Relaxed crystal structures

ScZr3N4 (R-3m), relaxed in r2SCAN:
{"group": "R-3m", "cell": {"a": 3.226, "c": 31.655}, "sites": [["Zr", "3a", 0, 0, 0], ["Zr", "6c", 0, 0, 0.2495], ["Sc", "3b", 0, 0, 0.5], ["N", "6c", 0, 0, 0.1255], ["N", "6c", 0, 0, 0.3755]]}
